Relaxed structures: Amm2 BaTiO3(010) on I-42d CuGaSe2(110)

2 cells of BaTiO3(010) on 1 of CuGaSe2(110), with [101] along [1-11]; the film is strained by −0.4% and −2.9% in the plane and +0.9% along its normal. The learned potential PET-MAD placed the film on the substrate, for up to three pairs of terminations. DFT then relaxed up to 6 Å on each side of the interface, with the rest of the substrate held and the rest of the film rigid, and the same atoms of each slab alone.

The interface (14 Ba, 12 Cu, 12 Ga, 42 O, 24 Se and 14 Ti atoms), relaxed in r2SCAN+rVV10:
118
Lattice="6.7912 0 0 -2.1829 6.4309 0 0 0 57.6" pbc="T T F"
Se 3.39 2.473 7.088
Se -1.146 5.7 7.43
Ga 3.076 0.388 8.008
Cu 5.298 3.41 8.033
Cu 2.5 3.028 9.23
Ga 6.724 0.004 9.427
Se 0.098 2.423 9.442
Se 2.306 5.522 9.438
Se 3.437 2.401 11.373
Ga -1.067 3.226 11.398
Se -1.071 5.647 11.418
Cu 1.205 6.423 11.383
Cu 0 0 13.376
Se 0.021 2.399 13.392
Ga 2.304 3.215 13.376
Se 2.343 5.639 13.361
Se -1.07 5.615 15.339
Ga 3.396 0 15.354
Se 3.435 2.424 15.37
Cu -1.091 3.215 15.354
Ga 0 0 17.332
Se 0.039 2.424 17.317
Cu 2.304 3.215 17.332
Se 2.326 5.615 17.347
Cu 3.396 0 19.31
Se 3.417 2.399 19.295
Ga -1.091 3.215 19.31
Se -1.052 5.639 19.325
Cu 0 0 21.288
Se 0.021 2.399 21.303
Ga 2.304 3.215 21.288
Se 2.343 5.639 21.273
Ga 3.396 0 23.266
Se 3.435 2.424 23.281
Cu -1.091 3.215 23.266
Se -1.07 5.615 23.251
Se 0.051 2.426 25.207
Se 2.323 5.609 25.245
Cu 2.318 3.213 25.261
Ga 4.608 6.428 25.261
Se 3.441 2.369 27.204
Ga -1.084 3.225 27.191
Cu 1.198 6.393 27.201
Se -1.078 5.651 27.273
Ga 2.332 3.321 29.121
Se 0.051 2.417 29.15
Se 2.253 5.678 29.191
Cu 4.515 6.422 29.273
O 2.967 2.707 30.788
O -1.382 5.8 30.948
Ba 3.079 0.181 31.94
Ba 5.36 3.352 31.93
Ti 6.606 0.025 32.287
O 0.794 1.827 32.268
Ti 2.07 3.288 32.339
O 3.108 5.019 32.311
O 5.282 1.039 33.526
O 0.791 4.249 33.478
O 3.101 2.576 33.603
O -1.385 5.812 33.672
O 3.108 0.173 35.014
Ti 4.304 1.641 35.005
Ba 0.859 1.724 35.047
O 5.41 3.393 35.007
Ti -0.211 4.878 35.009
Ba 3.166 4.942 35.05
O 5.378 0.958 36.397
O 0.885 4.175 36.387
O 3.123 2.575 36.462
O -1.356 5.782 36.469
Ti 6.539 0.03 37.87
Ba 3.121 0.102 37.869
O 0.87 1.784 37.869
Ti 2.052 3.246 37.87
Ba 5.425 3.317 37.869
O 3.174 4.999 37.869
O 5.357 0.986 39.309
O 3.112 2.594 39.288
O 0.87 4.202 39.309
O -1.375 5.809 39.288
O 3.114 0.176 40.728
Ti 4.296 1.638 40.729
Ba 0.878 1.71 40.728
O 5.418 3.391 40.728
Ti -0.191 4.853 40.729
Ba 3.182 4.925 40.728
O 5.356 0.986 42.148
O 0.868 4.202 42.148
O 3.113 2.594 42.168
O -1.374 5.809 42.168
Ti 6.539 0.03 43.588
Ba 3.121 0.102 43.587
O 0.87 1.784 43.587
Ti 2.052 3.246 43.588
Ba 5.425 3.317 43.587
O 3.174 4.999 43.587
O 5.357 0.986 45.027
O 3.112 2.594 45.007
O 0.87 4.202 45.027
O -1.375 5.809 45.007
Ba 0.869 1.727 46.411
Ba 3.173 4.942 46.411
O 3.109 0.18 46.454
Ti 4.31 1.648 46.462
O 5.413 3.395 46.454
Ti -0.177 4.863 46.462
O 3.103 2.594 47.8
O -1.384 5.809 47.8
O 5.293 1.026 47.924
O 0.806 4.242 47.924
Ti 6.665 0.017 49.206
Ti 2.178 3.233 49.206
O 0.759 1.839 49.301
O 3.063 5.054 49.301
Ba 3.103 0.142 49.459
Ba 5.407 3.358 49.459
O 3.155 2.549 50.485
O -1.332 5.764 50.485

The strained slab of Amm2 BaTiO3(010) alone (14 Ba, 42 O and 14 Ti atoms), relaxed in r2SCAN+rVV10:
70
Lattice="6.7912 0 0 -2.1829 6.4309 0 0 0 33.6" pbc="T T F"
O 3.16 2.53 7.054
O -1.327 5.746 7.054
Ba 3.099 0.134 8.094
Ba 5.403 3.35 8.094
O 0.755 1.824 8.229
O 3.059 5.039 8.229
Ti 6.665 0.013 8.315
Ti 2.178 3.228 8.315
O 5.284 1.016 9.6
O 0.797 4.232 9.6
O 3.091 2.587 9.734
O -1.396 5.802 9.734
O 3.098 0.17 11.073
Ti 4.307 1.642 11.071
Ba 0.863 1.722 11.107
O 5.402 3.385 11.073
Ti -0.18 4.857 11.071
Ba 3.168 4.937 11.107
O 5.371 0.957 12.471
O 3.121 2.57 12.549
O 0.884 4.173 12.471
O -1.366 5.785 12.549
Ti 6.536 0.027 13.941
Ba 3.118 0.099 13.94
O 0.867 1.781 13.94
Ti 2.049 3.243 13.941
Ba 5.422 3.315 13.94
O 3.171 4.996 13.94
O 5.354 0.983 15.38
O 3.109 2.591 15.359
O 0.867 4.199 15.38
O -1.378 5.807 15.359
O 3.11 0.173 16.799
Ti 4.293 1.635 16.8
Ba 0.875 1.707 16.799
O 5.415 3.389 16.799
Ti -0.194 4.85 16.8
Ba 3.179 4.922 16.799
O 5.353 0.983 18.218
O 3.11 2.591 18.239
O 0.865 4.199 18.218
O -1.377 5.807 18.239
Ti 6.536 0.027 19.659
Ba 3.118 0.099 19.658
O 0.867 1.781 19.658
Ti 2.049 3.243 19.659
Ba 5.422 3.315 19.658
O 3.171 4.996 19.658
O 5.354 0.983 21.098
O 3.109 2.591 21.077
O 0.867 4.199 21.098
O -1.378 5.807 21.077
O 3.106 0.177 22.525
Ti 4.307 1.645 22.533
Ba 0.865 1.724 22.482
O 5.41 3.392 22.525
Ti -0.18 4.861 22.533
Ba 3.17 4.94 22.482
O 3.1 2.591 23.871
O -1.387 5.806 23.871
O 5.29 1.023 23.995
O 0.803 4.239 23.995
Ti 6.662 0.015 25.277
Ti 2.175 3.23 25.277
O 0.756 1.836 25.372
O 3.06 5.052 25.372
Ba 3.099 0.14 25.53
Ba 5.404 3.355 25.53
O 3.152 2.546 26.555
O -1.335 5.761 26.555
